Relaxed surfaces of PdHg (P4/mmm)

Miller indices refer to the conventional cell with roughly a = 3.1 Å, c = 3.7 Å. A slab's termination, or an adsorbate's site, needn't be the most stable one. Unless it was free, the lattice is the bulk crystal's, which may come from another functional.

A (101) slab (3 Hg and 3 Pd atoms), relaxed in RPBE:
6
Lattice="3.1101 0 0 0 4.9523 0 0 0 19.1206" pbc="T T F"
Hg 1.555 2.446 6.966
Pd 0 4.889 7.277
Hg 1.555 0.523 9.56
Pd 0 2.999 9.56
Pd 0 1.109 11.844
Hg 1.555 3.552 12.155

A (101) slab with H added as an adsorbate (1 H, 6 Hg and 6 Pd atoms), relaxed in RPBE with the first 8 atoms held:
13
Lattice="3.1101 4.9523 0 -3.1101 4.9523 0 0 0 19.1206" pbc="T T F"
Hg -1.555 7.398 5.716
Hg 1.555 7.398 5.716
Pd 0 4.889 6.027
Pd 0 9.842 6.027
Pd 0 2.999 8.31
Hg -1.555 5.475 8.31
Hg 1.555 5.475 8.31
Pd 0 7.951 8.31
Pd -0.046 1.085 10.667
Pd 0.046 6.038 10.667
Hg 1.555 3.431 10.911
Hg -1.555 3.636 11.008
H 1.555 5.909 11.554

A (101) slab with H added as an adsorbate (1 H, 6 Hg and 6 Pd atoms), relaxed in RPBE with the first 8 atoms held:
13
Lattice="3.1101 4.9523 0 -3.1101 4.9523 0 0 0 19.1206" pbc="T T F"
Hg -1.555 7.398 5.716
Hg 1.555 7.398 5.716
Pd 0 4.889 6.027
Pd 0 9.842 6.027
Pd 0 2.999 8.31
Hg -1.555 5.475 8.31
Hg 1.555 5.475 8.31
Pd 0 7.951 8.31
Pd 0 6.064 10.608
Pd 0 1.104 10.727
Hg -1.55 3.548 10.949
Hg 1.55 3.548 10.949
H 0 1.026 12.303
